Relaxed structures from a DFT study of the gas-phase abstraction Ru(PhEt)(chd) + CH3 → Ru(cyclo[C(CHCH3)CHCHCHCHCH])(chd) + CH4; PhEt: ethylbenzene, chd: 1,3-cyclohexadiene

They can include metastable forms and fragments. Learned potentials proposed many of the starting structures.

A free molecule (14 C, 17 H and 1 Ru atoms, doublet), relaxed in ωB97X-D3(BJ):
32
pbc="F F F"
Ru -0.09 0.369 0.52
C 1.674 -3.105 -1.121
H 2.709 -2.864 -1.428
H 1.008 -2.633 -1.868
H 1.548 -4.193 -1.203
C 1.373 -2.624 0.261
H 0.999 -3.334 1.005
C 1.481 -1.258 0.659
C 1.047 -0.835 1.97
H 0.677 -1.588 2.669
C 1.146 0.518 2.377
H 0.821 0.814 3.376
C 1.541 1.506 1.442
H 1.515 2.559 1.724
C 1.934 1.138 0.119
H 2.231 1.9 -0.602
C 1.884 -0.224 -0.26
H 2.121 -0.493 -1.29
C -2.012 -0.424 0.12
H -2.292 -1.427 0.454
C -2.125 0.713 0.974
H -2.508 0.632 1.995
C -1.552 1.91 0.417
H -1.454 2.755 1.11
C -1.86 2.304 -1.023
H -2.87 2.748 -1.086
H -1.156 3.093 -1.331
C -1.733 1.078 -1.941
H -2.677 0.888 -2.486
H -0.963 1.249 -2.71
C -1.345 -0.147 -1.124
H -1.072 -1.028 -1.721

The reactants' complex (15 C, 21 H and 1 Ru atoms, doublet), relaxed in ωB97X-D3(BJ):
37
pbc="F F F"
Ru -0.68 0.268 -0.218
C 2.733 -1.408 -0.846
H 2.309 -2.198 -1.486
H 2.244 -1.478 0.137
H 3.804 -1.629 -0.72
C 2.539 -0.015 -1.443
H 3.054 0.726 -0.814
H 3.021 0.036 -2.436
C 1.096 0.416 -1.597
C 0.681 1.719 -1.195
H 1.409 2.398 -0.744
C -0.665 2.142 -1.365
H -0.974 3.13 -1.017
C -1.625 1.264 -1.944
H -2.668 1.577 -2.028
C -1.247 -0.044 -2.316
H -1.984 -0.742 -2.714
C 0.107 -0.463 -2.116
H 0.377 -1.493 -2.354
C -0.181 -0.687 1.606
H 0.853 -0.861 1.917
C -0.848 0.547 1.874
H -0.353 1.373 2.393
C -2.154 0.631 1.281
H -2.62 1.625 1.299
C -3.133 -0.529 1.408
H -3.591 -0.53 2.415
H -3.958 -0.375 0.694
C -2.413 -1.856 1.124
H -2.491 -2.545 1.986
H -2.88 -2.376 0.272
C -0.95 -1.592 0.796
H -0.403 -2.464 0.412
C 2.9 1.363 1.926
H 3.176 2.28 2.452
H 1.926 1.275 1.44
H 3.589 0.516 1.92
